Computed properties of Fr2KLuI6 (Fm-3m)

Fr2KLuI6 was derived from Fr2KYBr6 (Fm-3m; itself a constructed crystal) by replacing Br by I, then replacing Y by Lu.

Structure relaxed by r2SCAN in our DFT code. Also run on that structure: the hybrid HSE06 (our DFT code). Relaxed separately: PBEsol (our DFT code) and the machine-learned potential PET-MAD-S 1.6.

Computing times, on virtual CPUs of a shared AMD EPYC server
Method | k-points | One run
r2SCAN (our DFT code) | 4×4×4 | 86 s on 1 CPU
PBEsol (our DFT code) | 4×4×4 | 42 s on 1 CPU
SCAN (VASP) | 4×4×4 | not given
SCAN+rVV10 (VASP) | 4×4×4 | not given
HSE06 (our DFT code) | 2×2×2 | 63 s on 2 CPUs
HISS (our DFT code) | 2×2×2 | 65 s on 2 CPUs
HSE06+BSE (VASP) | 3×3×3 | not given
PET-MAD-S 1.6 | n/a | 1.2 s on 1 CPU
One run is the wall time to compute the 10-atom cell from scratch, at fixed geometry with those k-points, plus any analysis of its bands, orbitals and charges, which differs between methods. The time of a method with +BSE in its name includes its semilocal bands and screening, but not the run whose gap it borrows.

Spin-orbit coupling is left out of the properties listed below, though the crystal holds I. The formation energy's elemental references include the I2 molecule.

Cubic, Fm-3m (No. 225), with a = 12.602 Å
K 4a (0, 0, 0)
I 24e (0, 0, 0.2649)
Lu 4b (0, 0, 1/2)
Fr 8c (1/4, 1/4, 1/4)

K has 6 I at 3.34 Å; Lu has 6 I at 2.96 Å.

At 0 K, r2SCAN finds a vibration that is very soft or unstable.

Band gap (eV): r2SCAN gives 4.00, HSE06 gives 4.51, PBEsol gives 3.46
Formation energy (eV/atom): r2SCAN gives −1.823, PBEsol gives −1.614, PET-MAD-S 1.6 gives −1.823
Volume per atom (Å³): r2SCAN gives 50.04, PBEsol gives 47.87, PET-MAD-S 1.6 gives 50.60
Harmonic-mean electron mass (m_e): PBEsol gives 0.892
Long-wavelength refractive index: r2SCAN gives 1.78, PBEsol gives 1.87
Highest TO phonon at Γ (cm⁻¹): r2SCAN gives 144, PBEsol gives 148, PET-MAD-S 1.6 gives 136

In r2SCAN the valence edge is mainly I p; the conduction edge is mainly Lu d.